Relaxed structures from a DFT study of Cr in place of Ga at the 180° domain wall on (10-10) in wurtzite GaN

They can include metastable forms and reference structures, such as a clean host or a free molecule. Learned potentials proposed many of the starting structures, and made any amorphous part.

The defect with the wall at one place (CrGa107N108, net moment 3 μB), relaxed in r2SCAN+rVV10:
216
Lattice="10.3488 0 0 0 9.5308 0 0.0003 1.5883 24.8542" pbc="T T T"
N 2.851 2.298 0.969
Ga 4.83 2.298 0.979
N 8.025 2.297 0.971
Ga 10.004 2.299 0.982
N 2.851 5.476 0.97
Ga 4.831 5.475 0.979
N 8.024 5.475 0.972
Ga 10.004 5.479 0.985
N 2.851 8.652 0.969
Ga 4.83 8.652 0.979
N 8.025 8.651 0.97
Ga 10.004 8.652 0.981
Ga 2.224 0.709 1.847
Ga 7.397 0.709 1.849
Ga 2.224 3.886 1.847
Ga 7.397 3.886 1.849
Ga 2.224 7.064 1.849
Ga 7.397 7.063 1.849
N 0.283 0.71 1.866
N 5.457 0.709 1.864
N 0.283 3.888 1.865
N 5.457 3.886 1.864
N 0.284 7.066 1.868
N 5.457 7.064 1.865
N 2.861 0.706 3.692
Ga 4.808 0.707 3.703
N 8.036 0.706 3.693
Ga 9.982 0.707 3.704
N 2.861 3.883 3.692
Ga 4.808 3.883 3.703
N 8.036 3.883 3.693
Ga 9.982 3.883 3.704
N 2.861 7.06 3.693
Ga 4.808 7.061 3.704
N 8.036 7.06 3.694
Ga 9.982 7.061 3.706
N 0.274 2.295 4.611
Ga 2.221 2.294 4.599
N 5.449 2.295 4.611
Ga 7.395 2.294 4.6
N 0.274 5.471 4.61
Ga 2.221 5.471 4.599
N 5.449 5.472 4.61
Ga 7.395 5.471 4.6
N 0.274 8.649 4.611
Ga 2.221 8.649 4.599
N 5.449 8.649 4.611
Ga 7.395 8.648 4.6
N 2.871 2.291 6.438
N 8.045 2.291 6.439
N 2.872 5.468 6.437
N 8.045 5.468 6.438
N 2.872 8.646 6.438
N 8.045 8.645 6.439
Ga 4.811 2.292 6.455
Ga 9.986 2.292 6.455
Ga 4.812 5.468 6.455
Ga 9.986 5.468 6.454
Ga 4.812 8.646 6.455
Ga 9.986 8.646 6.455
N 0.265 0.703 7.332
Ga 2.244 0.703 7.323
N 5.439 0.703 7.334
Ga 7.419 0.703 7.324
N 0.265 3.88 7.332
Ga 2.244 3.88 7.323
N 5.439 3.88 7.334
Ga 7.418 3.879 7.324
N 0.266 7.056 7.329
Ga 2.245 7.056 7.321
N 5.439 7.057 7.333
Ga 7.418 7.056 7.323
Ga 0.332 0.698 9.274
N 2.312 0.698 9.266
Ga 5.507 0.7 9.276
N 7.486 0.698 9.267
Ga 0.332 3.875 9.274
N 2.312 3.876 9.265
Ga 5.507 3.876 9.276
N 7.486 3.875 9.267
Ga 0.332 7.049 9.27
N 2.312 7.051 9.264
Ga 5.507 7.053 9.275
N 7.485 7.051 9.265
Ga 2.938 2.287 10.145
Ga 8.113 2.287 10.146
Ga 2.939 5.464 10.145
Ga 8.113 5.464 10.146
Ga 2.939 8.639 10.143
Ga 8.112 8.639 10.144
N 4.879 2.288 10.162
N 10.054 2.287 10.158
N 4.879 5.465 10.162
N 10.053 5.463 10.159
N 4.88 8.641 10.161
N 10.053 8.636 10.152
Ga 0.355 2.281 11.995
N 2.302 2.286 11.989
Ga 5.532 2.287 11.998
N 7.477 2.285 11.99
Ga 0.357 5.46 11.995
N 2.303 5.462 11.988
Ga 5.531 5.463 11.999
N 7.476 5.462 11.99
Ga 0.357 8.629 11.986
N 2.303 8.636 11.986
Ga 5.531 8.639 11.998
N 7.476 8.636 11.988
Ga 2.939 3.874 12.903
N 4.889 3.875 12.909
Ga 8.112 3.874 12.904
N 10.062 3.872 12.903
Ga 2.938 7.05 12.905
Ga 8.113 7.049 12.905
N 10.063 7.045 12.907
N 4.888 7.051 12.91
Ga 2.94 10.226 12.898
N 4.889 10.229 12.906
Ga 8.113 10.225 12.9
N 10.062 10.213 12.883
Ga 0.356 3.867 14.734
N 2.303 3.877 14.739
Ga 5.525 3.876 14.745
N 7.476 3.875 14.742
Ga 0.351 7.041 14.744
N 7.477 7.049 14.743
N 2.301 7.05 14.742
Ga 5.527 7.052 14.745
Ga 0.359 10.203 14.715
N 2.306 10.223 14.733
Ga 5.522 10.229 14.743
N 7.47 10.224 14.737
N 10.069 2.245 15.602
Ga 8.115 2.28 15.643
Ga 2.926 2.284 15.657
N 4.883 2.288 15.663
Ga 2.938 5.464 15.661
N 4.888 5.465 15.662
Ga 8.114 5.462 15.663
N 10.064 5.451 15.668
Ga 2.939 8.64 15.657
N 4.888 8.641 15.66
Ga 8.113 8.64 15.657
N 10.061 8.631 15.652
Cr 0.294 2.337 17.482
N 2.262 2.307 17.488
Ga 5.53 2.3 17.494
N 7.493 2.306 17.492
Ga 0.355 5.488 17.509
N 2.302 5.479 17.497
Ga 5.522 5.474 17.498
N 7.473 5.477 17.498
Ga 0.353 8.661 17.485
N 2.301 8.653 17.491
Ga 5.521 8.653 17.495
N 7.472 8.654 17.493
Ga 2.926 3.886 18.417
N 4.882 3.884 18.414
Ga 8.113 3.902 18.431
Ga 2.939 7.068 18.413
N 4.888 7.064 18.414
Ga 8.113 7.067 18.412
N 10.062 7.078 18.414
Ga 2.923 10.25 18.404
N 4.881 10.246 18.409
Ga 8.111 10.24 18.411
N 10.065 10.247 18.404
N 10.061 3.938 18.484
N 2.299 7.069 20.247
N 7.475 7.069 20.248
N 2.299 10.248 20.245
Ga 5.52 10.245 20.247
N 7.473 10.246 20.245
Ga 0.349 10.258 20.247
Ga 0.355 3.909 20.289
N 2.304 3.895 20.258
Ga 5.517 3.89 20.254
N 7.467 3.893 20.258
Ga 0.347 7.074 20.254
Ga 5.525 7.068 20.251
Ga 2.942 2.302 21.16
N 4.887 2.3 21.168
Ga 8.116 2.303 21.161
N 10.061 2.307 21.175
Ga 2.944 5.485 21.162
N 4.889 5.481 21.168
Ga 8.118 5.483 21.164
N 10.062 5.499 21.193
Ga 2.941 8.659 21.155
N 4.888 8.657 21.164
Ga 8.117 8.658 21.157
N 10.063 8.666 21.164
Ga 0.35 2.303 23.017
N 2.291 2.301 22.997
Ga 5.524 2.301 23.011
N 7.465 2.301 22.997
Ga 0.352 5.487 23.027
N 2.292 5.481 22.999
Ga 5.525 5.479 23.012
N 7.465 5.48 23
Ga 0.35 8.66 23.01
N 2.291 8.656 22.993
Ga 5.525 8.656 23.009
N 7.466 8.656 22.994
Ga 2.919 3.89 23.881
N 4.898 3.889 23.89
Ga 8.094 3.89 23.883
N 10.073 3.892 23.895
Ga 2.92 7.069 23.882
N 4.899 7.068 23.891
Ga 8.094 7.069 23.884
N 10.073 7.076 23.899
Ga 2.919 10.243 23.881
N 4.898 10.243 23.89
Ga 8.093 10.243 23.882
N 10.072 10.245 23.894

The defect with the wall at one place (CrGa107N108, net moment 3 μB), relaxed in r2SCAN+rVV10:
216
Lattice="10.3488 0 0 0 9.5308 0 0.0003 1.5883 24.8542" pbc="T T T"
N 2.858 2.286 0.97
Ga 4.837 2.287 0.98
N 8.032 2.286 0.968
Ga 10.011 2.284 0.974
N 2.858 5.464 0.971
Ga 4.837 5.465 0.981
N 8.032 5.464 0.97
Ga 10.012 5.463 0.979
N 2.858 8.641 0.971
Ga 4.837 8.642 0.98
N 8.032 8.641 0.969
Ga 10.011 8.64 0.978
Ga 7.405 0.699 1.849
Ga 2.231 3.874 1.849
Ga 7.405 3.874 1.848
Ga 2.231 7.052 1.85
Ga 7.406 7.053 1.849
N 0.29 0.698 1.863
Ga 2.231 0.698 1.85
N 5.465 0.699 1.867
N 0.291 3.87 1.857
N 5.464 3.876 1.865
N 0.29 7.052 1.863
N 5.465 7.053 1.866
N 2.868 0.697 3.694
Ga 4.813 0.698 3.703
N 8.041 0.697 3.693
Ga 9.987 0.695 3.699
N 2.868 3.871 3.693
Ga 4.813 3.873 3.702
N 8.041 3.871 3.691
Ga 9.987 3.864 3.691
Ga 9.988 7.046 3.699
N 2.867 7.051 3.694
Ga 4.812 7.052 3.703
N 8.042 7.051 3.693
N 0.281 2.28 4.612
Ga 2.231 2.284 4.61
N 5.456 2.286 4.614
Ga 7.406 2.285 4.609
N 0.282 5.448 4.588
Ga 2.231 5.459 4.605
N 5.455 5.463 4.61
Ga 7.404 5.461 4.603
N 0.282 8.638 4.607
Ga 2.232 8.64 4.608
N 5.455 8.64 4.613
Ga 7.405 8.639 4.607
N 2.867 2.284 6.448
Ga 4.816 2.287 6.449
N 8.043 2.285 6.446
Ga 9.992 2.276 6.448
Ga 9.985 5.439 6.421
N 2.874 5.459 6.442
Ga 4.822 5.464 6.447
N 8.038 5.458 6.437
N 2.868 8.64 6.446
Ga 4.819 8.641 6.449
N 8.041 8.642 6.443
Ga 9.988 8.633 6.438
N 0.276 7.012 7.308
Ga 2.229 7.046 7.348
N 0.28 0.686 7.372
Ga 2.231 0.696 7.367
N 5.456 0.699 7.366
Ga 7.406 0.699 7.365
N 0.283 3.866 7.356
Ga 2.232 3.875 7.362
N 5.456 3.875 7.364
Ga 7.405 3.874 7.361
Ga 7.417 7.049 7.362
N 5.461 7.053 7.367
N 2.871 0.711 9.201
Ga 4.822 0.707 9.202
N 8.042 0.713 9.201
Ga 9.989 0.722 9.213
N 2.872 3.888 9.197
Ga 4.823 3.887 9.2
N 8.043 3.886 9.196
Ga 9.991 3.893 9.19
N 2.851 7.071 9.197
Ga 4.814 7.065 9.199
N 8.083 7.07 9.192
Cr 10.05 7.098 9.187
N 0.282 2.311 10.118
Ga 2.231 2.301 10.116
N 5.456 2.298 10.118
Ga 7.405 2.301 10.117
N 0.279 5.476 10.111
Ga 2.233 5.473 10.116
N 5.463 5.479 10.113
Ga 7.421 5.482 10.109
N 5.462 8.648 10.118
Ga 2.231 8.667 10.134
Ga 7.419 8.65 10.12
N 0.283 8.701 10.185
N 2.871 5.48 11.949
N 8.045 5.481 11.949
N 2.869 2.302 11.952
Ga 4.819 2.301 11.955
N 8.045 2.303 11.951
Ga 9.997 2.307 11.957
Ga 4.824 5.479 11.951
Ga 9.994 5.49 11.952
N 2.878 8.657 11.962
Ga 4.827 8.654 11.958
N 8.041 8.659 11.961
Ga 9.989 8.673 11.991
N 0.281 3.899 12.869
Ga 2.227 3.892 12.861
N 5.456 3.89 12.868
Ga 7.403 3.892 12.859
N 0.283 7.072 12.879
Ga 2.228 7.067 12.864
N 5.457 7.064 12.871
Ga 7.402 7.067 12.864
Ga 2.226 10.247 12.868
N 5.455 10.245 12.872
Ga 7.4 10.249 12.866
N 0.282 10.263 12.896
N 2.878 3.889 14.698
Ga 4.819 3.889 14.713
N 8.053 3.89 14.697
Ga 9.994 3.893 14.714
N 2.879 7.065 14.701
Ga 4.819 7.065 14.715
N 8.053 7.066 14.7
Ga 9.995 7.067 14.721
N 2.879 10.244 14.704
Ga 4.819 10.243 14.716
N 8.052 10.245 14.703
Ga 9.993 10.251 14.73
N 0.271 2.309 15.603
Ga 2.251 2.302 15.588
N 5.446 2.302 15.595
Ga 7.424 2.303 15.586
N 0.272 5.478 15.598
Ga 2.251 5.477 15.586
N 5.446 5.476 15.595
Ga 7.425 5.477 15.585
N 0.271 8.657 15.599
Ga 2.251 8.655 15.587
N 5.446 8.654 15.594
Ga 7.425 8.654 15.585
Ga 0.34 2.3 17.543
N 2.32 2.297 17.53
Ga 5.513 2.298 17.538
N 7.493 2.298 17.528
Ga 0.339 5.474 17.54
N 2.319 5.473 17.529
Ga 5.513 5.474 17.537
N 7.493 5.474 17.527
Ga 0.34 8.652 17.54
N 2.319 8.65 17.529
Ga 5.514 8.651 17.537
N 7.493 8.651 17.528
Ga 2.947 3.885 18.408
N 4.887 3.886 18.424
Ga 8.12 3.886 18.407
N 10.06 3.888 18.427
Ga 2.946 7.062 18.407
N 4.887 7.062 18.423
Ga 8.12 7.062 18.406
N 10.061 7.063 18.424
Ga 2.947 10.239 18.407
N 4.887 10.239 18.423
Ga 8.12 10.239 18.406
N 10.061 10.241 18.424
Ga 0.362 3.884 20.264
N 2.308 3.883 20.252
Ga 5.536 3.883 20.262
N 7.483 3.883 20.251
Ga 0.362 7.06 20.263
N 2.308 7.059 20.251
Ga 5.536 7.06 20.262
N 7.483 7.059 20.25
Ga 0.362 10.236 20.262
N 2.309 10.236 20.251
Ga 5.536 10.236 20.262
N 7.483 10.236 20.25
Ga 2.949 2.293 21.158
N 4.895 2.294 21.169
Ga 8.123 2.293 21.157
N 10.07 2.294 21.169
Ga 2.949 5.471 21.159
N 4.895 5.471 21.169
Ga 8.123 5.471 21.158
N 10.07 5.472 21.17
Ga 2.949 8.647 21.158
N 4.896 8.648 21.169
Ga 8.123 8.648 21.157
N 10.07 8.648 21.169
Ga 0.358 2.29 23.012
N 2.299 2.29 22.997
Ga 5.532 2.291 23.013
N 7.472 2.29 22.995
Ga 0.358 5.468 23.014
N 2.299 5.468 22.998
Ga 5.532 5.469 23.014
N 7.473 5.468 22.996
Ga 0.358 8.645 23.014
N 2.299 8.645 22.997
Ga 5.532 8.645 23.014
N 7.473 8.645 22.996
Ga 2.926 3.879 23.882
N 4.905 3.88 23.892
Ga 8.099 3.879 23.88
N 10.078 3.878 23.888
Ga 2.926 7.056 23.883
N 4.905 7.057 23.892
Ga 8.1 7.056 23.882
N 10.079 7.056 23.891
Ga 2.926 10.233 23.883
N 4.905 10.233 23.892
Ga 8.1 10.233 23.881
N 10.079 10.233 23.891

The defect with the wall at one place (CrGa107N108, net moment 3 μB), relaxed in r2SCAN+rVV10:
216
Lattice="10.3488 0 0 0 9.5308 0 0.0003 1.5883 24.8542" pbc="T T T"
N 2.852 2.296 0.967
Ga 4.831 2.296 0.976
N 8.026 2.296 0.967
Ga 10.005 2.296 0.975
N 2.852 5.474 0.966
Ga 4.831 5.474 0.976
N 8.026 5.474 0.967
Ga 10.005 5.474 0.975
N 2.852 8.65 0.967
Ga 4.831 8.65 0.977
N 8.026 8.651 0.968
Ga 10.005 8.65 0.977
Ga 2.224 0.709 1.845
Ga 7.398 0.708 1.846
Ga 2.224 3.885 1.843
Ga 7.398 3.885 1.844
Ga 2.224 7.062 1.844
Ga 7.398 7.062 1.846
N 0.284 0.708 1.86
N 5.458 0.708 1.862
N 0.284 3.886 1.857
N 5.458 3.885 1.861
N 0.284 7.062 1.86
N 5.458 7.062 1.862
N 2.861 0.71 3.689
Ga 4.808 0.709 3.701
N 8.036 0.71 3.691
Ga 9.983 0.71 3.699
N 2.862 3.887 3.687
Ga 4.808 3.886 3.7
N 8.035 3.887 3.688
Ga 9.982 3.888 3.693
N 2.861 7.063 3.689
Ga 4.808 7.063 3.701
N 8.036 7.063 3.691
Ga 9.983 7.063 3.699
N 0.274 2.303 4.599
Ga 2.221 2.3 4.594
N 5.449 2.298 4.607
Ga 7.395 2.299 4.596
N 0.274 5.473 4.602
Ga 2.221 5.474 4.595
N 5.448 5.474 4.608
Ga 7.395 5.475 4.597
N 0.273 8.652 4.604
Ga 2.219 8.652 4.594
N 5.45 8.651 4.607
Ga 7.397 8.652 4.598
N 2.873 2.304 6.432
N 8.044 2.3 6.436
Ga 9.985 2.306 6.441
N 2.872 5.473 6.434
N 8.044 5.476 6.436
Ga 9.985 5.474 6.444
N 2.872 8.651 6.431
Ga 4.811 8.652 6.45
N 8.044 8.654 6.44
Ga 4.811 2.301 6.451
Ga 4.811 5.474 6.452
Ga 9.986 8.656 6.451
N 0.275 0.722 7.303
Ga 2.25 0.712 7.312
N 5.433 0.71 7.33
Ga 7.413 0.713 7.322
N 0.261 3.89 7.332
Ga 2.241 3.887 7.323
N 5.439 3.887 7.334
Ga 7.418 3.888 7.325
N 0.27 7.06 7.312
Ga 2.247 7.063 7.316
N 5.435 7.064 7.332
Ga 7.414 7.063 7.322
Ga 0.329 0.728 9.242
N 2.31 0.713 9.256
Ga 5.491 0.711 9.274
N 7.467 0.718 9.265
Ga 0.326 3.893 9.276
N 2.305 3.888 9.267
Ga 5.503 3.887 9.277
N 7.483 3.889 9.269
Ga 0.327 7.063 9.251
N 2.308 7.061 9.26
Ga 5.495 7.063 9.275
N 7.473 7.06 9.265
Ga 2.932 2.298 10.146
Ga 8.107 2.299 10.148
Ga 2.933 5.475 10.148
Ga 8.108 5.478 10.15
Ga 2.919 8.653 10.146
Ga 8.103 8.656 10.12
N 10.034 8.672 10.066
N 4.873 2.3 10.164
N 10.048 2.301 10.158
N 4.874 5.474 10.165
N 10.05 5.485 10.166
N 4.866 8.651 10.166
Ga 0.354 2.287 11.996
N 2.299 2.291 11.992
Ga 5.524 2.292 12
N 7.473 2.292 11.994
Ga 0.357 5.469 12.007
N 2.301 5.468 11.994
Ga 5.526 5.472 12.002
N 7.475 5.472 11.996
Cr 0.3 8.63 11.968
N 2.262 8.64 11.995
Ga 5.532 8.646 11.998
N 7.49 8.644 11.985
Ga 2.936 3.879 12.909
N 4.887 3.881 12.911
Ga 8.109 3.881 12.909
N 10.061 3.877 12.911
Ga 2.925 7.06 12.915
N 4.882 7.061 12.911
Ga 8.112 7.054 12.919
Ga 2.922 10.227 12.909
N 4.88 10.231 12.909
Ga 8.108 10.237 12.911
N 10.066 10.228 12.925
N 10.071 7.046 12.961
N 2.3 3.879 14.746
Ga 5.527 3.88 14.747
N 7.476 3.88 14.746
Ga 5.522 7.057 14.749
N 2.302 10.232 14.75
Ga 5.522 10.233 14.746
N 7.473 10.233 14.745
Ga 0.35 3.877 14.751
Ga 0.358 7.051 14.775
N 2.305 7.054 14.756
N 7.472 7.057 14.75
Ga 0.354 10.225 14.755
Ga 2.938 2.291 15.663
N 4.888 2.291 15.662
Ga 8.114 2.291 15.663
N 10.062 2.289 15.667
Ga 2.94 5.465 15.667
N 4.889 5.467 15.664
Ga 8.114 5.467 15.666
N 10.062 5.458 15.68
Ga 2.94 8.645 15.667
N 4.888 8.646 15.665
Ga 8.113 8.645 15.666
N 10.061 8.643 15.676
Ga 0.351 2.292 17.501
N 2.301 2.292 17.498
Ga 5.526 2.292 17.498
N 7.475 2.292 17.497
Ga 0.352 5.464 17.509
N 2.302 5.467 17.501
Ga 5.526 5.468 17.499
N 7.475 5.468 17.5
Ga 0.351 8.646 17.507
N 2.301 8.646 17.501
Ga 5.526 8.646 17.5
N 7.475 8.646 17.5
Ga 2.94 3.879 18.415
N 4.889 3.88 18.415
Ga 8.114 3.88 18.414
N 10.062 3.876 18.422
Ga 2.939 7.057 18.415
N 4.888 7.057 18.415
Ga 8.114 7.057 18.414
N 10.063 7.056 18.419
Ga 2.939 10.235 18.414
N 4.888 10.235 18.415
Ga 8.114 10.235 18.414
N 10.062 10.235 18.419
N 2.301 3.881 20.25
N 7.474 3.881 20.249
N 2.3 7.058 20.25
N 7.475 7.059 20.249
N 2.3 10.236 20.249
N 7.474 10.236 20.249
Ga 0.35 3.88 20.256
Ga 5.525 3.881 20.251
Ga 0.35 7.058 20.254
Ga 5.525 7.058 20.251
Ga 0.35 10.236 20.254
Ga 5.524 10.236 20.251
Ga 2.943 2.293 21.159
N 4.889 2.293 21.166
Ga 8.117 2.293 21.158
N 10.063 2.292 21.169
Ga 2.943 5.47 21.158
N 4.889 5.47 21.165
Ga 8.117 5.47 21.158
N 10.063 5.469 21.168
Ga 2.943 8.647 21.158
N 4.889 8.647 21.165
Ga 8.117 8.647 21.158
N 10.063 8.647 21.167
Ga 0.351 2.294 23.011
N 2.292 2.294 22.995
Ga 5.525 2.294 23.009
N 7.466 2.294 22.994
Ga 0.351 5.471 23.01
N 2.291 5.471 22.994
Ga 5.525 5.471 23.009
N 7.466 5.471 22.994
Ga 0.351 8.649 23.01
N 2.291 8.649 22.994
Ga 5.525 8.648 23.009
N 7.466 8.649 22.994
Ga 2.919 3.883 23.879
N 4.899 3.883 23.888
Ga 8.093 3.883 23.879
N 10.072 3.883 23.888
Ga 2.919 7.06 23.879
N 4.899 7.06 23.888
Ga 8.093 7.06 23.879
N 10.072 7.06 23.887
Ga 2.919 10.237 23.88
N 4.899 10.237 23.889
Ga 8.093 10.237 23.88
N 10.072 10.236 23.889

The defect with the wall at one place (CrGa107N108, net moment 3 μB), relaxed in r2SCAN+rVV10:
216
Lattice="10.3488 0 0 0 9.5308 0 0.0003 1.5883 24.8542" pbc="T T T"
N 2.853 2.297 0.968
Ga 4.832 2.296 0.976
N 8.027 2.297 0.968
Ga 10.006 2.296 0.975
N 2.853 5.474 0.967
Ga 4.832 5.474 0.975
N 8.027 5.474 0.967
Ga 10.006 5.475 0.974
N 2.853 8.651 0.968
Ga 4.832 8.65 0.976
N 8.027 8.651 0.969
Ga 10.006 8.651 0.976
Ga 2.226 0.709 1.847
Ga 7.4 0.709 1.847
Ga 2.226 3.886 1.845
Ga 7.4 3.886 1.845
Ga 2.226 7.062 1.847
Ga 7.4 7.062 1.847
N 0.286 0.709 1.86
N 5.46 0.708 1.862
N 0.286 3.886 1.856
N 5.46 3.885 1.861
N 0.286 7.062 1.86
N 5.46 7.062 1.862
N 2.864 0.71 3.691
Ga 4.81 0.71 3.699
N 8.039 0.71 3.691
Ga 9.985 0.711 3.697
N 2.865 3.888 3.688
Ga 4.81 3.887 3.698
N 8.038 3.887 3.688
Ga 9.984 3.888 3.691
N 2.864 7.064 3.69
Ga 4.81 7.063 3.699
N 8.038 7.063 3.69
Ga 9.984 7.063 3.696
N 0.279 2.303 4.598
Ga 2.229 2.3 4.602
N 5.452 2.299 4.607
Ga 7.402 2.3 4.602
N 0.278 5.474 4.602
Ga 2.228 5.475 4.603
N 5.452 5.475 4.608
Ga 7.402 5.475 4.603
N 0.279 8.652 4.602
Ga 2.228 8.652 4.603
N 5.453 8.652 4.608
Ga 7.403 8.652 4.603
N 2.868 2.303 6.439
Ga 4.816 2.301 6.445
N 8.04 2.303 6.439
Ga 9.99 2.31 6.432
N 2.867 5.475 6.44
Ga 4.816 5.475 6.446
N 8.04 5.474 6.44
Ga 9.99 5.472 6.437
N 2.867 8.653 6.441
Ga 4.817 8.653 6.445
N 8.042 8.653 6.441
Ga 9.993 8.655 6.438
N 0.281 0.724 7.33
Ga 2.226 0.715 7.346
Ga 7.399 0.713 7.346
N 0.281 7.059 7.34
Ga 2.226 7.063 7.348
Ga 7.399 7.064 7.347
N 5.455 0.711 7.357
N 0.277 3.891 7.361
Ga 2.224 3.889 7.352
N 5.452 3.888 7.362
Ga 7.398 3.888 7.354
N 5.454 7.064 7.358
N 2.885 0.721 9.182
Ga 4.822 0.714 9.201
N 8.052 0.714 9.183
Ga 9.992 0.73 9.166
N 2.873 3.889 9.192
Ga 4.814 3.888 9.206
N 8.049 3.888 9.193
Ga 9.99 3.893 9.208
N 2.881 7.059 9.186
Ga 4.82 7.062 9.203
N 8.053 7.062 9.185
Ga 9.993 7.061 9.178
N 0.302 8.672 9.989
N 0.266 2.299 10.083
Ga 2.245 2.3 10.077
N 5.444 2.3 10.086
Ga 7.423 2.298 10.08
N 0.264 5.486 10.091
Ga 2.244 5.477 10.08
N 5.443 5.476 10.086
Ga 7.423 5.477 10.081
Ga 2.254 8.659 10.052
N 5.45 8.653 10.082
Ga 7.428 8.653 10.067
Cr 0.264 8.624 11.95
Ga 0.328 2.279 12.031
N 2.307 2.292 12.019
Ga 5.498 2.288 12.028
N 7.482 2.287 12.024
Ga 0.328 5.473 12.043
N 2.307 5.467 12.023
Ga 5.498 5.473 12.029
N 7.48 5.47 12.025
N 2.247 8.642 11.996
Ga 5.516 8.645 12.023
N 7.514 8.641 12.013
Ga 2.932 3.878 12.904
N 4.874 3.88 12.914
Ga 8.107 3.878 12.903
N 10.049 3.874 12.916
Ga 8.113 7.047 12.922
Ga 2.909 7.064 12.901
N 4.861 7.067 12.909
Ga 2.909 10.224 12.895
N 4.861 10.224 12.907
Ga 8.117 10.236 12.912
N 10.057 10.223 12.94
N 10.048 7.044 12.975
N 2.294 3.878 14.746
N 7.471 3.879 14.746
N 2.297 10.23 14.746
Ga 5.517 10.231 14.75
N 7.464 10.231 14.747
Ga 0.347 3.876 14.759
Ga 5.525 3.879 14.753
Ga 0.351 7.053 14.781
N 2.298 7.056 14.751
Ga 5.515 7.058 14.753
N 7.459 7.056 14.754
Ga 0.35 10.223 14.763
Ga 2.93 2.289 15.659
N 4.881 2.29 15.66
Ga 8.107 2.289 15.662
N 10.056 2.288 15.67
Ga 2.931 5.465 15.662
N 4.881 5.466 15.662
Ga 8.107 5.466 15.666
N 10.056 5.457 15.683
Ga 2.931 8.645 15.665
N 4.88 8.646 15.665
Ga 8.104 8.644 15.666
N 10.053 8.642 15.681
Ga 0.346 2.291 17.503
N 2.296 2.291 17.497
Ga 5.521 2.291 17.497
N 7.469 2.291 17.498
Ga 0.347 5.463 17.511
N 2.296 5.468 17.5
Ga 5.521 5.468 17.499
N 7.469 5.468 17.501
Ga 0.345 8.645 17.51
N 2.295 8.645 17.501
Ga 5.521 8.646 17.5
N 7.469 8.645 17.502
Ga 2.935 3.879 18.413
N 4.884 3.879 18.414
Ga 8.109 3.879 18.414
N 10.057 3.876 18.424
Ga 2.934 7.056 18.414
N 4.883 7.057 18.415
Ga 8.108 7.056 18.415
N 10.057 7.054 18.422
Ga 2.934 10.234 18.414
N 4.883 10.234 18.415
Ga 8.108 10.234 18.415
N 10.057 10.235 18.421
N 2.297 3.881 20.249
N 7.471 3.881 20.25
N 2.297 10.236 20.25
N 7.471 10.236 20.25
Ga 0.347 3.879 20.256
Ga 5.521 3.881 20.25
Ga 0.347 7.057 20.255
N 2.297 7.058 20.25
Ga 5.521 7.058 20.251
N 7.471 7.058 20.25
Ga 0.347 10.236 20.255
Ga 5.521 10.235 20.251
Ga 2.941 2.293 21.158
N 4.886 2.293 21.166
Ga 8.114 2.293 21.159
N 10.06 2.292 21.17
Ga 2.94 5.469 21.158
N 4.886 5.469 21.165
Ga 8.114 5.469 21.158
N 10.06 5.469 21.169
Ga 2.94 8.647 21.158
N 4.886 8.647 21.165
Ga 8.114 8.647 21.158
N 10.06 8.647 21.168
Ga 0.35 2.294 23.011
N 2.29 2.294 22.995
Ga 5.524 2.294 23.009
N 7.464 2.294 22.995
Ga 0.349 5.471 23.01
N 2.29 5.471 22.995
Ga 5.524 5.471 23.008
N 7.464 5.471 22.995
Ga 0.349 8.648 23.01
N 2.29 8.649 22.995
Ga 5.524 8.648 23.008
N 7.464 8.649 22.995
Ga 2.919 3.883 23.88
N 4.898 3.883 23.888
Ga 8.092 3.883 23.88
N 10.072 3.883 23.889
Ga 2.918 7.06 23.879
N 4.898 7.06 23.888
Ga 8.092 7.06 23.879
N 10.071 7.06 23.887
Ga 2.919 10.237 23.88
N 4.898 10.237 23.889
Ga 8.092 10.237 23.88
N 10.072 10.236 23.89
